Relaxed surfaces of Pr4Mn8Si3GeC4 (Pm)

Miller indices refer to the conventional cell with roughly a = 7.9 Å, b = 7.3 Å, c = 5.8 Å, beta = 109.7°. A slab's termination, or an adsorbate's site, needn't be the most stable one. Unless it was free, the lattice is the bulk crystal's, which may come from another functional.

A (40-1) slab (24 C, 6 Ge, 48 Mn, 24 Pr and 18 Si atoms), relaxed in r2SCAN with the first 40 atoms held:
120
Lattice="7.2409 0 0 0 21.9946 0 0 0 25.4694" pbc="T T F"
C 1.804 10.998 11.749
C 5.437 10.998 11.749
Mn 2.24 12.831 11.719
Mn 5.001 12.831 11.719
Si 0 13.924 11.743
Pr 3.62 15.99 11.746
Pr 0 17.002 11.747
Si 3.62 19.076 11.749
Mn 1.364 20.159 11.749
Mn 5.877 20.159 11.749
Mn 2.238 1.832 11.781
Mn 5.002 1.832 11.781
Si 0 2.929 11.756
Pr 3.62 4.992 11.754
Pr 0 6.012 11.753
Ge 3.62 8.07 11.751
Mn 1.335 9.174 11.751
Mn 5.905 9.174 11.751
C 1.806 21.989 11.751
C 5.435 21.989 11.751
Pr 0 0.506 13.717
Si 3.62 2.58 13.719
Mn 1.364 3.663 13.718
Mn 5.877 3.663 13.718
C 1.806 5.493 13.72
C 5.435 5.493 13.72
Si 0 8.427 13.726
Pr 3.62 10.49 13.724
Pr 0 11.51 13.722
Ge 3.62 13.569 13.72
Mn 1.335 14.673 13.72
Mn 5.905 14.673 13.72
C 1.804 16.497 13.719
C 5.437 16.497 13.719
Mn 2.24 18.33 13.688
Mn 5.001 18.33 13.688
Si 0 19.423 13.713
Pr 3.62 21.488 13.715
Mn 2.238 7.33 13.751
Mn 5.002 7.33 13.751
Ge 3.62 19.023 7.738
Mn 2.168 1.793 7.782
Mn 5.073 1.793 7.782
Si 0 2.937 7.817
Si 3.62 8.072 7.816
Mn 1.43 9.201 7.836
Mn 5.81 9.201 7.836
Mn 2.19 12.805 7.845
Mn 5.051 12.805 7.845
Si 0 13.936 7.838
Mn 1.408 20.19 7.848
Mn 5.833 20.19 7.848
C 1.811 11.003 7.91
C 5.43 11.003 7.91
C 1.799 21.986 7.912
C 5.442 21.986 7.912
Pr 3.62 5.015 7.965
Pr 0 6.013 7.961
Pr 3.62 15.969 7.967
Pr 0 17.004 7.973
C 1.81 5.505 9.71
C 5.431 5.505 9.71
C 1.81 16.49 9.717
C 5.431 16.49 9.717
Pr 0 0.506 9.783
Ge 3.62 2.564 9.758
Mn 1.341 3.647 9.783
Mn 5.9 3.647 9.783
Mn 2.234 7.369 9.753
Mn 5.007 7.369 9.753
Si 0 8.431 9.766
Pr 3.62 10.5 9.775
Pr 0 11.501 9.773
Si 3.62 13.572 9.77
Mn 1.37 14.633 9.786
Mn 5.871 14.633 9.786
Mn 2.244 18.356 9.8
Mn 4.997 18.356 9.8
Si 0 19.423 9.783
Pr 3.62 21.484 9.778
Mn 2.244 1.873 15.669
Mn 4.997 1.873 15.669
Si 0 2.936 15.691
Pr 3.62 4.998 15.691
Pr 0 6.005 15.687
Si 3.62 8.076 15.698
Mn 1.369 9.133 15.684
Mn 5.871 9.133 15.684
Mn 2.235 12.853 15.717
Mn 5.006 12.853 15.717
Si 0 13.92 15.699
Pr 3.62 15.989 15.695
Pr 0 16.999 15.695
Ge 3.62 19.057 15.713
Mn 1.342 20.143 15.686
Mn 5.899 20.143 15.686
C 1.812 0.006 15.757
C 5.429 0.006 15.757
C 1.808 10.991 15.756
C 5.433 10.991 15.756
Pr 0 0.519 17.495
Pr 3.62 10.483 17.505
Pr 0 11.5 17.509
Pr 3.62 21.498 17.501
Mn 1.411 3.718 17.629
Mn 5.83 3.718 17.629
C 1.809 5.518 17.554
C 5.432 5.518 17.554
Mn 2.191 7.315 17.623
Mn 5.05 7.315 17.623
Si 0 8.435 17.633
Mn 1.428 14.676 17.627
Mn 5.813 14.676 17.627
C 1.802 16.473 17.563
C 5.439 16.473 17.563
Ge 3.62 2.543 17.733
Si 3.62 13.557 17.652
Mn 2.166 18.28 17.689
Mn 5.074 18.28 17.689
Si 0 19.435 17.651
